Relaxed point defects in Ba3SnO4 (Pmn21)

Each is one defect in a periodic cell, named by the atoms that it adds and removes. Nearby atoms may have rearranged, and its site needn't be the most stable one. Unless it was free, the lattice is the bulk crystal's, which may come from another functional.

Ag in place of one Ba atom (AgBa23O32Sn8, charge -1), loosely relaxed in r2SCAN:
64
Lattice="0 0 -11.1465 10.4525 0 -5.5732 0 -11.1224 -5.5732" pbc="T T T"
Ba 8.031 -9.681 -19.647
O 5.241 -6.202 -16.833
Ba 10.375 -4.314 -16.821
O 2.129 -9.778 -16.681
O 7.723 -9.756 -16.66
Sn 5.55 -9.724 -16.681
Ba 7.861 -6.967 -16.689
O 7.64 -4.223 -16.63
O 5.286 -4.06 -14.662
O 5.321 -9.64 -14.64
Ba 2.518 -9.693 -14.115
Ba 5.255 -6.974 -13.951
Ba 5.205 -1.265 -13.961
Sn 0.218 -6.974 -13.918
Ba 2.724 -4.172 -13.894
Ba 7.899 -4.1 -13.9
O 7.68 -1.288 -13.879
Ba 8.082 -9.743 -13.784
O 2.459 -6.908 -13.829
O 7.722 -6.881 -13.842
O 0.055 -10.467 -13.625
O 0.063 -7.063 -11.863
O 5.269 -6.198 -11.292
O 5.246 -0.617 -11.252
Ba 0.067 -9.67 -11.182
Ba 2.456 -1.413 -11.164
O 2.715 -9.791 -11.077
Sn 4.865 -9.722 -11.096
O 8.377 -9.74 -11.115
Ba 7.965 -7.056 -11.124
Ba 2.683 -6.855 -11.087
Sn 5.462 -4.154 -11.135
Ba 10.392 -4.214 -11.085
Ba 7.958 -1.335 -11.138
O 2.416 -4.21 -11.043
O 7.646 -4.195 -11.045
O 5.071 -9.642 -9.055
O 5.236 -4.088 -9.097
O 0.013 -10.717 -8.836
O 0.015 -4.903 -8.647
Ba 5.188 -6.969 -8.366
Sn 0.189 -1.342 -8.403
Ba 5.204 -1.271 -8.418
Sn 0.158 -6.914 -8.325
O 2.418 -6.88 -8.287
Ba 2.625 -4.14 -8.346
Ba 7.835 -4.114 -8.316
O 7.669 -1.353 -8.309
O 2.425 -1.314 -8.332
Ba 2.388 -9.744 -8.17
O 7.655 -6.918 -8.245
O 0.042 -1.737 -6.421
O 0.036 -6.691 -6.318
O 5.174 -0.612 -5.686
Sn 5.445 -4.153 -5.554
Ba 2.611 -1.529 -5.577
Ba 8.056 -1.257 -5.587
Ag 0.032 -9.699 -5.491
Ba 2.568 -6.943 -5.549
O 2.443 -4.234 -5.444
Sn 0.207 -1.6 -2.964
O 0.033 -4.951 -2.871
O 2.426 -1.386 -2.766
O 0.007 -1.853 -0.97

Ag in place of one Ba atom (AgBa23O32Sn8, charge +1), loosely relaxed in r2SCAN:
64
Lattice="0 0 -11.1465 10.4525 0 -5.5732 0 -11.1224 -5.5732" pbc="T T T"
Ba 8.036 -9.699 -19.647
Ba 10.303 -4.289 -16.785
O 7.147 -3.981 -16.836
O 2.099 -9.771 -16.711
Sn 5.527 -9.738 -16.71
O 7.714 -9.688 -16.67
Ba 7.821 -6.982 -16.674
O 5.172 -6.331 -16.739
O 5.265 -9.646 -14.675
O 5.231 -4.092 -14.486
O 10.439 -4.922 -14.239
Ba 2.459 -9.728 -14.07
Ba 5.199 -1.267 -13.964
Sn 0.228 -6.937 -13.883
O 7.694 -6.82 -13.854
O 7.696 -1.306 -13.922
Ba 8.077 -9.763 -13.806
Ba 5.235 -7.07 -13.818
O 2.453 -6.871 -13.847
Ba 7.914 -4.102 -13.809
Ba 2.681 -4.142 -13.701
O 0.016 -10.564 -13.421
O 0.06 -6.934 -11.825
O 5.277 -0.64 -11.28
Ba 2.391 -1.342 -11.193
Ba 8.045 -1.29 -11.189
Sn 4.906 -9.804 -11.132
O 2.735 -9.74 -11.132
O 8.378 -9.746 -11.127
Ba 0.027 -9.487 -11.145
Ba 8.007 -7.102 -11.108
Ba 2.681 -6.866 -11.053
O 5.306 -6.231 -11.145
O 2.323 -4.194 -11.108
Sn 5.542 -4.191 -11.037
O 7.77 -4.222 -11.04
O 5.087 -9.687 -9.099
O 5.272 -4.089 -8.981
O 0.021 -10.708 -8.917
Sn 0.13 -1.364 -8.5
Ba 5.183 -1.269 -8.492
Ba 5.201 -6.993 -8.391
Ba 2.556 -4.112 -8.443
O 2.383 -1.311 -8.42
O 7.673 -1.319 -8.387
Sn 0.167 -6.929 -8.324
O 2.408 -6.883 -8.279
Ba 7.887 -4.088 -8.334
Ba 2.412 -9.78 -8.245
O 7.672 -6.88 -8.202
O 0.022 -2.098 -6.623
O 10.41 -1.89 -6.62
O 0.091 -6.696 -6.306
O 3.364 -3.866 -5.801
O 5.107 -0.736 -5.709
Ba 2.558 -7.19 -5.555
Ba 2.459 -1.332 -5.644
Ba 8.006 -1.235 -5.616
Ag 0.01 -9.731 -5.526
Ba 0.004 -4.3 -5.478
Sn 5.223 -4.377 -5.292
Sn 0.178 -1.591 -3.025
O 0.1 -4.913 -2.897
O 2.396 -1.402 -2.807

Ag in place of one Ba atom (AgBa23O32Sn8, charge +3), relaxed in r2SCAN:
64
Lattice="0 0 -11.1465 10.4525 0 -5.5732 0 -11.1224 -5.5732" pbc="T T T"
Ba 7.926 -9.751 -19.571
Ba 10.389 -4.135 -16.87
Ba 7.908 -6.971 -16.807
O 5.23 -6.231 -16.818
O 7.832 -9.797 -16.698
O 2.361 -9.676 -16.689
Sn 5.599 -9.735 -16.611
O 7.646 -4.193 -16.638
Ag 0.285 -10.438 -16.344
O 5.305 -4.121 -14.657
O 5.425 -9.613 -14.542
O 10.423 -4.745 -14.252
Ba 2.638 -9.711 -14.118
O 8.545 -7.228 -14.138
O 0.028 -10.477 -14.002
Ba 5.307 -6.952 -14.039
Sn 0.284 -6.972 -13.85
O 2.57 -6.897 -13.877
Ba 2.736 -4.197 -13.893
Ba 7.876 -3.932 -13.907
O 7.624 -1.312 -13.891
Ba 8.08 -9.881 -13.812
Ba 5.167 -1.369 -13.813
Sn 10.401 -6.636 -13.72
O 0.111 -7.069 -11.784
O 10.405 -6.608 -11.755
O 3.272 -9.468 -11.453
O 5.342 -6.319 -11.481
Ba 0.098 -9.766 -11.331
O 7.024 -9.501 -11.303
Sn 5.476 -4.263 -11.158
Ba 2.704 -6.808 -11.117
O 7.64 -4.268 -11.074
O 2.403 -4.144 -11.082
Ba 2.681 -1.479 -11.12
Ba 7.932 -1.36 -11.07
O 5.299 -0.632 -11.147
Ba 10.371 -4.069 -10.967
Sn 5.124 -9.94 -10.899
Ba 7.937 -7.007 -10.93
O 5.198 -4.33 -9.127
O 0.096 -10.59 -8.927
O 5.072 -9.67 -8.935
O 1.849 -7.166 -8.508
Ba 2.631 -4.144 -8.353
Ba 5.196 -1.341 -8.406
O 7.552 -7.007 -8.29
Ba 7.772 -4.158 -8.314
Sn 0.221 -1.409 -8.35
O 2.421 -1.39 -8.302
O 7.648 -1.437 -8.276
Ba 5.138 -6.989 -8.247
Ba 2.432 -9.774 -8.065
O 10.438 -1.274 -6.364
O 0.069 -1.426 -6.308
Sn 5.435 -4.181 -5.557
Ba 7.887 -1.349 -5.566
O 5.188 -0.768 -5.638
Ba 2.49 -6.956 -5.494
O 2.396 -4.189 -5.519
Ba 2.645 -1.587 -5.545
O 0.03 -4.957 -2.826
Sn 0.234 -1.44 -2.822
O 2.412 -1.377 -2.715

Ag in place of one Ba atom (AgBa23O32Sn8, charge -3), relaxed in r2SCAN:
64
Lattice="0 0 -11.1465 10.4525 0 -5.5732 0 -11.1224 -5.5732" pbc="T T T"
Ba 8.041 -9.674 -19.645
O 5.211 -6.185 -16.83
Ba 10.371 -4.339 -16.763
O 3.114 -9.73 -16.674
Sn 5.234 -9.718 -16.717
Ba 7.764 -7.063 -16.696
O 8 -9.753 -16.568
O 7.635 -4.22 -16.617
O 5.28 -4.048 -14.661
O 5.33 -9.631 -14.639
Ba 2.488 -9.685 -14.085
O 7.682 -1.268 -13.959
Ba 5.191 -1.207 -14.008
Ba 5.256 -7.022 -13.892
Sn 0.212 -6.93 -13.883
Ba 2.721 -4.153 -13.89
Ba 7.886 -4.066 -13.888
Ba 8.11 -9.735 -13.841
O 2.466 -6.886 -13.816
O 7.721 -6.854 -13.836
O 0.041 -10.502 -13.469
O 0.068 -6.941 -11.833
O 5.283 -0.656 -11.295
Ba 0.079 -9.508 -11.15
O 5.31 -6.213 -11.225
Ba 2.392 -1.355 -11.197
Ba 7.99 -1.213 -11.182
Sn 5.1 -9.707 -11.134
O 7.289 -9.666 -11.109
Ba 8.015 -7.083 -11.117
Ba 2.744 -6.919 -11.081
Sn 5.493 -4.158 -11.128
Ba 10.39 -4.229 -11.112
O 2.431 -4.206 -11.015
O 7.659 -4.221 -11.026
O 2.582 -9.84 -10.929
O 5.064 -9.632 -9.052
O 5.255 -4.042 -9.095
O 0.005 -10.739 -8.865
O 0.03 -4.851 -8.567
Sn 0.164 -1.313 -8.48
Ba 5.198 -1.218 -8.456
Ba 5.201 -7.007 -8.379
O 2.423 -1.301 -8.401
Sn 0.181 -6.871 -8.32
O 7.674 -6.897 -8.254
O 2.44 -6.844 -8.289
Ba 2.655 -4.103 -8.334
Ba 7.849 -4.087 -8.298
O 7.681 -1.348 -8.343
Ba 2.358 -9.74 -8.225
O 10.423 -1.988 -6.634
O 0.017 -1.914 -6.561
O 0.068 -6.692 -6.317
O 5.13 -0.641 -5.737
Sn 5.438 -4.133 -5.554
Ba 2.553 -1.383 -5.62
Ba 8.064 -1.151 -5.633
Ba 2.569 -6.923 -5.537
Ag 0.055 -9.768 -5.45
O 2.458 -4.226 -5.42
Sn 0.196 -1.61 -3.02
O 0.038 -4.917 -2.89
O 2.419 -1.396 -2.781

Ag in place of one Ba atom (AgBa23O32Sn8, charge -2, atomic moments summing to 0.5 μB), loosely relaxed in r2SCAN:
64
Lattice="0 0 -11.1465 10.4525 0 -5.5732 0 -11.1224 -5.5732" pbc="T T T"
Ba 7.908 -9.694 -19.559
O 5.229 -6.181 -16.885
Ba 10.377 -4.38 -16.834
Sn 5.114 -9.717 -16.695
Ba 7.796 -7.084 -16.72
O 7.956 -9.753 -16.644
O 2.936 -9.74 -16.575
O 7.646 -4.211 -16.636
O 5.262 -4.094 -14.677
O 5.315 -9.652 -14.637
O 10.448 -10.723 -14.401
Sn 0.234 -7.001 -13.97
Ba 5.177 -1.259 -13.99
O 0.088 -10.408 -13.85
Ba 2.696 -9.705 -13.887
Ba 8.082 -9.725 -13.856
Ba 5.271 -6.953 -13.934
O 2.45 -6.922 -13.856
O 7.729 -6.862 -13.859
Ba 2.687 -4.172 -13.89
Ba 7.879 -4.079 -13.925
O 7.656 -1.305 -13.905
O 0.057 -7.087 -11.93
Ba 0.061 -9.749 -11.27
O 5.278 -6.203 -11.273
O 5.182 -0.644 -11.291
Sn 5.479 -4.159 -11.152
Ba 10.393 -4.129 -11.171
Ba 2.415 -1.363 -11.174
Sn 5.2 -9.706 -11.107
O 7.409 -9.684 -11.09
Ba 2.699 -6.964 -11.104
Ba 7.998 -7.047 -11.119
O 7.655 -4.209 -11.054
Ba 7.872 -1.237 -11.142
O 2.412 -4.223 -11.043
O 2.576 -9.815 -10.949
O 5.265 -4.065 -9.11
O 5.123 -9.659 -9.038
O 0.018 -4.851 -8.632
Ba 5.192 -6.98 -8.403
Ba 2.65 -4.129 -8.38
Sn 0.216 -1.316 -8.404
Ba 5.227 -1.301 -8.408
Sn 0.166 -6.867 -8.322
O 2.426 -6.862 -8.309
O 7.661 -6.921 -8.28
Ba 7.87 -4.136 -8.32
O 7.695 -1.366 -8.314
O 2.441 -1.317 -8.327
Ba 2.351 -9.747 -8.237
O 10.438 -1.915 -6.557
O 0.03 -1.556 -6.4
O 0.058 -6.637 -6.316
O 5.193 -0.632 -5.736
Ba 2.586 -6.886 -5.556
Sn 5.462 -4.14 -5.573
Ba 2.648 -1.431 -5.557
Ba 8.076 -1.16 -5.598
O 2.432 -4.19 -5.446
Ag 0.175 -9.433 -5.018
O 0.031 -4.985 -2.979
Sn 0.179 -1.594 -2.969
O 2.413 -1.399 -2.757

Ag in place of one Ba atom (AgBa23O32Sn8, atomic moments summing to 0.7 μB), loosely relaxed in r2SCAN:
64
Lattice="0 0 -11.1465 10.4525 0 -5.5732 0 -11.1224 -5.5732" pbc="T T T"
Ba 8.035 -9.692 -19.65
O 5.174 -6.259 -16.806
Ba 10.318 -4.282 -16.787
O 2.113 -9.771 -16.693
Sn 5.549 -9.726 -16.709
O 7.722 -9.718 -16.662
Ba 7.795 -6.922 -16.684
O 7.413 -4.136 -16.691
O 5.29 -9.624 -14.671
O 5.227 -4.079 -14.581
Ba 2.476 -9.714 -14.08
Ba 5.2 -1.268 -13.961
Ba 5.244 -7.011 -13.872
Sn 0.223 -6.932 -13.877
Ba 7.894 -4.101 -13.878
O 7.688 -1.294 -13.914
Ba 8.083 -9.745 -13.792
O 2.453 -6.893 -13.815
O 7.706 -6.864 -13.836
Ba 2.696 -4.146 -13.775
O 0.031 -10.524 -13.464
O 0.054 -6.957 -11.819
O 5.255 -0.623 -11.277
O 5.303 -6.219 -11.2
Ba 2.406 -1.36 -11.186
Ba 8.028 -1.319 -11.186
Sn 4.871 -9.771 -11.127
O 2.709 -9.744 -11.097
O 8.382 -9.748 -11.121
Ba 0.022 -9.522 -11.144
Ba 8.015 -7.074 -11.112
Ba 2.687 -6.839 -11.067
O 2.359 -4.194 -11.067
Sn 5.55 -4.18 -11.087
O 7.75 -4.219 -11.029
O 5.081 -9.67 -9.093
O 5.262 -4.07 -9.045
O 0.016 -10.695 -8.886
O 0.01 -4.898 -8.636
Sn 0.147 -1.351 -8.461
Ba 5.189 -1.251 -8.49
Ba 5.208 -6.98 -8.394
Ba 2.597 -4.126 -8.401
O 2.398 -1.323 -8.384
O 7.666 -1.326 -8.355
Sn 0.172 -6.908 -8.314
O 2.422 -6.882 -8.285
Ba 7.864 -4.097 -8.3
Ba 2.398 -9.762 -8.211
O 7.672 -6.898 -8.227
O 0.025 -2.001 -6.556
O 10.42 -1.867 -6.591
O 0.084 -6.704 -6.302
O 5.117 -0.686 -5.723
Ba 2.507 -1.381 -5.612
Ba 8.011 -1.263 -5.613
Ag 0.022 -9.727 -5.513
Ba 2.583 -7.082 -5.541
Ba 0.062 -4.277 -5.493
O 2.906 -4.153 -5.513
Sn 5.195 -4.252 -5.44
Sn 0.182 -1.577 -2.995
O 0.073 -4.913 -2.893
O 2.403 -1.38 -2.789

Ag in place of one Ba atom (AgBa23O32Sn8, charge +2, atomic moments summing to 0.7 μB), loosely relaxed in r2SCAN:
64
Lattice="0 0 -11.1465 10.4525 0 -5.5732 0 -11.1224 -5.5732" pbc="T T T"
Ba 7.963 -9.679 -19.563
O 10.371 -1.821 -17.571
O 5.301 -6.147 -16.949
Ba 10.378 -4.344 -16.795
O 2.164 -9.784 -16.678
O 7.794 -9.759 -16.667
Ba 7.849 -6.956 -16.709
Sn 5.585 -9.755 -16.573
O 7.65 -4.087 -16.636
O 5.223 -4.098 -14.687
O 5.43 -9.688 -14.499
O 10.43 -10.608 -14.395
Ba 2.682 -9.741 -14.095
Sn 0.229 -6.98 -13.978
O 2.382 -6.898 -13.909
Ba 5.209 -6.893 -13.949
O 7.66 -6.874 -13.903
Ba 2.615 -4.155 -13.891
Ba 7.871 -4.154 -13.931
O 7.583 -1.28 -13.911
Ba 8.065 -9.578 -13.796
Ba 5.137 -1.402 -13.77
O 0.055 -10.448 -13.698
O 0.019 -7.139 -11.966
O 3.295 -9.466 -11.403
O 5.245 -6.295 -11.278
Ba 0.092 -9.713 -11.213
O 7.036 -9.485 -11.22
Ba 10.39 -4.253 -11.212
Sn 5.45 -4.211 -11.155
Ba 7.953 -1.371 -11.208
Ba 7.914 -6.946 -11.134
Ba 2.635 -6.828 -11.117
O 2.407 -4.166 -11.085
O 7.635 -4.209 -11.084
Ba 2.387 -1.388 -11.121
O 5.273 -0.647 -11.139
Sn 5.137 -9.982 -10.854
O 5.26 -4.102 -9.126
O 5.038 -9.766 -8.883
O 10.438 -4.97 -8.579
O 0.029 -4.901 -8.594
Ba 5.187 -6.984 -8.407
Sn 0.222 -6.915 -8.362
Ba 2.669 -4.138 -8.404
Ba 5.34 -1.366 -8.426
O 8.088 -1.409 -8.366
Sn 10.383 -1.434 -8.381
O 7.668 -6.979 -8.293
O 2.426 -6.899 -8.305
Ba 7.835 -4.267 -8.334
Sn 0.293 -1.332 -8.295
O 2.521 -1.323 -8.282
Ba 2.341 -9.733 -8.032
O 0.034 -6.85 -6.345
O 0.101 -1.605 -6.274
O 5.249 -0.783 -5.703
Ba 2.728 -6.823 -5.595
Sn 5.452 -4.106 -5.581
O 2.421 -4.21 -5.501
Ba 2.67 -1.626 -5.535
Ba 7.994 -1.327 -5.442
Ag 0.298 -8.8 -4.886
O 2.181 -1.429 -2.816

K in place of one Ba atom (Ba23KO32Sn8, charge -1), relaxed in r2SCAN:
64
Lattice="0 0 -11.1465 10.4525 0 -5.5732 0 -11.1224 -5.5732" pbc="T T T"
Ba 7.919 -9.691 -19.493
O 5.222 -6.184 -16.879
Ba 10.37 -4.271 -16.789
O 7.961 -9.755 -16.659
Sn 4.971 -9.715 -16.728
Ba 7.824 -7.064 -16.715
O 2.774 -9.796 -16.62
O 7.632 -4.213 -16.639
O 5.199 -9.651 -14.684
O 5.252 -4.082 -14.681
O 0.047 -10.479 -14
Ba 7.949 -9.717 -13.951
Ba 5.215 -6.941 -13.964
Ba 5.197 -1.306 -13.995
Ba 2.602 -9.704 -13.893
Sn 0.193 -6.963 -13.925
O 7.67 -6.89 -13.852
Ba 2.665 -4.162 -13.904
Ba 7.88 -4.128 -13.915
O 7.655 -1.342 -13.865
O 2.437 -6.892 -13.848
O 0.042 -7.023 -11.88
O 5.254 -6.19 -11.298
O 5.16 -0.628 -11.322
Ba 0.059 -9.774 -11.24
Sn 5.39 -9.712 -11.151
Sn 5.462 -4.154 -11.152
Ba 10.376 -4.156 -11.156
O 7.674 -9.764 -11.081
Ba 7.927 -7.022 -11.132
Ba 2.675 -6.937 -11.114
O 2.396 -4.226 -11.055
O 7.642 -4.223 -11.061
Ba 2.563 -1.467 -11.137
Ba 7.842 -1.265 -11.15
O 2.595 -9.787 -11.043
O 5.24 -9.647 -9.101
O 5.242 -4.074 -9.113
O 0.038 -10.561 -8.611
O 0.014 -4.915 -8.577
Ba 2.555 -9.723 -8.373
Ba 5.193 -6.94 -8.401
Ba 2.635 -4.161 -8.353
Sn 0.2 -1.384 -8.372
Ba 5.196 -1.317 -8.412
Sn 0.174 -6.939 -8.339
O 2.422 -6.888 -8.285
O 7.652 -6.888 -8.274
Ba 7.858 -4.125 -8.332
O 2.433 -1.338 -8.294
O 7.655 -1.347 -8.303
O 0.037 -6.861 -6.305
O 0.042 -1.506 -6.338
O 5.267 -0.629 -5.74
K 0.059 -9.759 -5.597
Sn 5.45 -4.15 -5.576
Ba 2.688 -1.448 -5.56
Ba 7.961 -1.292 -5.579
Ba 2.592 -6.888 -5.543
O 2.398 -4.212 -5.473
O 0.018 -4.932 -2.931
Sn 0.204 -1.461 -2.861
O 2.437 -1.357 -2.739
O 0.032 -1.617 -0.836

K in place of one Ba atom (Ba23KO32Sn8, charge +1), loosely relaxed in r2SCAN:
64
Lattice="0 0 -11.1465 10.4525 0 -5.5732 0 -11.1224 -5.5732" pbc="T T T"
Ba 7.965 -9.672 -19.569
O 3.439 -9.411 -17.03
O 7.193 -9.57 -16.892
Ba 10.346 -9.764 -16.799
O 5.259 -6.307 -16.843
Ba 10.378 -4.268 -16.834
Ba 7.887 -6.935 -16.695
O 7.635 -4.217 -16.665
Sn 5.265 -9.955 -16.482
O 5.256 -4.114 -14.712
O 5.245 -9.657 -14.523
O 10.437 -10.565 -14.256
O 10.444 -4.943 -14.223
O 0.092 -10.461 -14.026
Sn 0.203 -6.984 -13.956
Ba 5.209 -1.357 -13.99
O 2.43 -6.91 -13.864
Ba 5.212 -6.907 -13.944
Ba 2.661 -4.177 -13.946
Ba 7.891 -4.144 -13.929
Ba 2.621 -9.706 -13.751
Ba 7.953 -9.72 -13.801
O 7.673 -6.905 -13.846
O 7.67 -1.292 -13.823
O 0.029 -7.05 -11.912
O 5.265 -6.212 -11.278
Sn 5.433 -4.17 -11.165
Ba 10.396 -4.188 -11.178
O 5.202 -0.788 -11.184
O 7.663 -9.763 -11.098
O 2.315 -9.733 -11.14
Sn 5.449 -9.749 -11.072
Ba 7.935 -6.958 -11.113
Ba 2.638 -6.926 -11.116
O 2.396 -4.166 -11.111
O 7.649 -4.155 -11.087
Ba 2.587 -1.57 -11.128
Ba 7.88 -1.414 -11.124
O 5.233 -4.077 -9.129
O 5.253 -9.633 -9.006
Ba 2.536 -9.717 -8.462
Sn 0.16 -6.962 -8.372
Ba 5.182 -6.916 -8.405
Ba 2.597 -4.173 -8.37
Ba 7.875 -4.169 -8.356
Sn 0.213 -1.373 -8.358
O 2.396 -6.878 -8.323
O 7.649 -6.871 -8.287
O 2.443 -1.296 -8.309
O 7.658 -1.285 -8.299
Ba 5.203 -1.468 -8.249
O 0.031 -6.886 -6.336
O 0.02 -1.45 -6.316
K 0.085 -9.752 -5.588
Ba 2.592 -6.849 -5.551
Sn 5.439 -4.231 -5.594
O 5.259 -0.667 -5.594
O 2.417 -4.158 -5.531
Ba 2.619 -1.446 -5.533
Ba 7.984 -1.357 -5.52
O 0.031 -4.954 -2.986
Sn 0.191 -1.453 -2.821
O 2.422 -1.329 -2.717
O 0.053 -1.5 -0.786

K in place of one Ba atom (Ba23KO32Sn8, charge +3), loosely relaxed in r2SCAN:
64
Lattice="0 0 -11.1465 10.4525 0 -5.5732 0 -11.1224 -5.5732" pbc="T T T"
Ba 7.996 -9.762 -19.59
O 3.758 -9.063 -17.357
O 7.282 -9.618 -16.894
Ba 10.352 -9.794 -16.786
Ba 7.91 -6.951 -16.825
O 5.275 -6.296 -16.777
Ba 10.384 -4.251 -16.774
O 7.642 -4.247 -16.609
Sn 5.333 -9.897 -16.536
O 5.273 -4.147 -14.653
O 5.238 -9.576 -14.589
O 10.43 -10.477 -14.188
O 8.587 -7.309 -14.213
O 0.143 -10.462 -14.018
Ba 5.3 -6.913 -14.027
O 10.381 -4.785 -14.03
Ba 5.159 -1.275 -13.99
Ba 2.716 -4.162 -13.865
Ba 7.838 -3.932 -13.873
Ba 7.894 -9.889 -13.78
Sn 0.312 -6.978 -13.834
O 2.597 -6.926 -13.841
O 7.623 -1.343 -13.839
Ba 2.672 -9.765 -13.683
Sn 10.409 -6.72 -13.672
O 0.125 -7.064 -11.776
O 10.384 -6.925 -11.712
O 5.343 -6.162 -11.542
O 5.13 -0.717 -11.195
O 2.346 -9.789 -11.138
O 7.661 -9.795 -11.101
Sn 5.455 -9.749 -11.095
Ba 2.759 -6.932 -11.118
Sn 5.449 -4.166 -11.122
Ba 2.562 -1.61 -11.109
Ba 7.852 -1.394 -11.109
O 2.414 -4.2 -11.048
O 7.655 -4.184 -11.05
Ba 10.382 -4.099 -11.013
Ba 7.83 -6.98 -10.907
O 5.207 -4.314 -9.082
O 5.284 -9.668 -9.041
Ba 2.545 -9.76 -8.485
O 1.881 -7.11 -8.494
Sn 0.224 -1.374 -8.358
O 7.545 -6.968 -8.311
Ba 2.609 -4.191 -8.315
Ba 7.832 -4.171 -8.307
Ba 5.163 -1.525 -8.292
O 2.441 -1.401 -8.29
O 7.627 -1.402 -8.33
Ba 5.105 -7.06 -8.19
O 0.003 -1.462 -6.319
O 5.247 -0.659 -5.683
K 0.022 -9.781 -5.597
O 2.414 -4.245 -5.537
Sn 5.456 -4.224 -5.545
Ba 2.633 -1.485 -5.53
Ba 7.96 -1.392 -5.54
Ba 2.544 -6.852 -5.44
O 0.067 -4.959 -2.83
Sn 0.205 -1.41 -2.812
O 2.41 -1.342 -2.704
O 0.032 -1.524 -0.791

K in place of one Ba atom (Ba23KO32Sn8, atomic moments summing to 0.7 μB), loosely relaxed in r2SCAN:
64
Lattice="0 0 -11.1465 10.4525 0 -5.5732 0 -11.1224 -5.5732" pbc="T T T"
Ba 7.931 -9.681 -19.541
O 5.239 -6.245 -16.866
Ba 10.373 -9.772 -16.806
Ba 10.395 -4.253 -16.818
O 3.019 -9.682 -16.733
O 7.474 -9.721 -16.719
Ba 7.852 -6.975 -16.707
O 7.638 -4.213 -16.657
Sn 5.21 -9.814 -16.623
O 5.261 -4.097 -14.703
O 5.256 -9.638 -14.611
O 0.063 -10.469 -14.019
Ba 5.21 -1.345 -13.996
Ba 2.627 -9.713 -13.862
Ba 7.95 -9.715 -13.872
Sn 0.204 -6.977 -13.942
O 2.434 -6.901 -13.856
Ba 5.213 -6.926 -13.946
Ba 2.669 -4.176 -13.922
Ba 7.892 -4.134 -13.922
O 7.671 -6.889 -13.841
O 7.667 -1.313 -13.847
O 0.022 -7.039 -11.899
O 5.26 -6.213 -11.273
O 5.213 -0.697 -11.261
Sn 5.444 -4.172 -11.17
Ba 10.401 -4.173 -11.165
O 7.661 -9.766 -11.096
O 2.374 -9.741 -11.108
Sn 5.442 -9.731 -11.114
Ba 2.639 -6.957 -11.124
Ba 7.948 -6.984 -11.124
O 2.412 -4.188 -11.08
O 7.645 -4.198 -11.079
Ba 2.601 -1.474 -11.132
Ba 7.857 -1.365 -11.137
O 5.227 -9.611 -9.06
O 5.242 -4.052 -9.134
O 0.001 -10.575 -8.666
O 0.01 -4.941 -8.622
Ba 2.538 -9.726 -8.411
Sn 0.174 -6.964 -8.352
Ba 5.193 -6.9 -8.432
Ba 2.617 -4.16 -8.366
Sn 0.2 -1.377 -8.369
O 2.415 -6.888 -8.296
O 7.648 -6.883 -8.271
Ba 7.869 -4.135 -8.341
Ba 5.197 -1.378 -8.337
O 2.428 -1.323 -8.303
O 7.66 -1.325 -8.277
O 0.045 -6.868 -6.317
O 0.023 -1.475 -6.332
K 0.114 -9.758 -5.595
Sn 5.44 -4.185 -5.59
Ba 2.639 -1.422 -5.555
O 5.267 -0.648 -5.648
Ba 2.608 -6.895 -5.544
O 2.42 -4.173 -5.501
Ba 7.988 -1.333 -5.545
O 0.024 -4.947 -2.957
Sn 0.2 -1.467 -2.832
O 2.431 -1.342 -2.735
O 0.053 -1.534 -0.8

K in place of one Ba atom (Ba23KO32Sn8, charge +2, atomic moments summing to 0.7 μB), loosely relaxed in r2SCAN:
64
Lattice="0 0 -11.1465 10.4525 0 -5.5732 0 -11.1224 -5.5732" pbc="T T T"
Ba 7.98 -9.726 -19.577
O 3.658 -9.204 -17.24
O 7.278 -9.602 -16.871
Ba 10.368 -9.812 -16.817
Ba 7.925 -6.945 -16.765
O 5.283 -6.316 -16.785
Ba 10.398 -4.267 -16.824
O 7.646 -4.237 -16.637
Sn 5.329 -9.923 -16.504
O 5.291 -4.135 -14.669
O 5.262 -9.608 -14.551
O 10.426 -10.534 -14.242
O 10.382 -4.892 -14.169
O 0.129 -10.466 -14.009
Ba 5.357 -6.911 -13.984
Ba 5.182 -1.298 -13.977
Sn 0.298 -6.99 -13.892
O 8.098 -6.997 -13.907
O 2.541 -6.935 -13.858
Ba 2.72 -4.202 -13.896
Ba 7.883 -4.023 -13.89
Ba 7.934 -9.837 -13.776
Sn 10.377 -6.868 -13.821
O 7.649 -1.314 -13.819
Ba 2.679 -9.74 -13.697
O 0.051 -1.503 -11.925
O 0.089 -7.094 -11.846
O 10.407 -6.908 -11.812
O 5.306 -6.185 -11.432
O 5.185 -0.755 -11.163
O 2.348 -9.766 -11.134
Sn 5.457 -9.761 -11.077
O 7.669 -9.792 -11.094
Ba 2.709 -6.927 -11.105
O 2.412 -4.183 -11.075
Sn 5.436 -4.167 -11.127
O 7.65 -4.172 -11.052
Ba 10.394 -4.163 -11.076
Ba 2.592 -1.602 -11.118
Ba 7.877 -1.417 -11.105
Ba 7.871 -6.977 -10.987
O 5.208 -4.228 -9.086
O 5.273 -9.655 -9.022
Ba 2.523 -9.721 -8.475
O 2.147 -6.963 -8.373
Sn 0.236 -1.379 -8.351
O 7.579 -6.929 -8.281
Ba 2.566 -4.228 -8.343
Ba 7.844 -4.194 -8.329
Ba 5.168 -1.537 -8.263
O 7.63 -1.362 -8.303
O 2.445 -1.348 -8.299
Ba 5.123 -7.017 -8.244
O 0.02 -1.481 -6.311
K 0.044 -9.774 -5.575
Sn 5.455 -4.242 -5.557
O 5.254 -0.676 -5.636
Ba 2.555 -6.862 -5.517
O 2.422 -4.209 -5.518
Ba 2.634 -1.483 -5.53
Ba 7.969 -1.381 -5.524
O 0.058 -4.969 -2.899
Sn 0.212 -1.441 -2.806
O 2.414 -1.347 -2.707
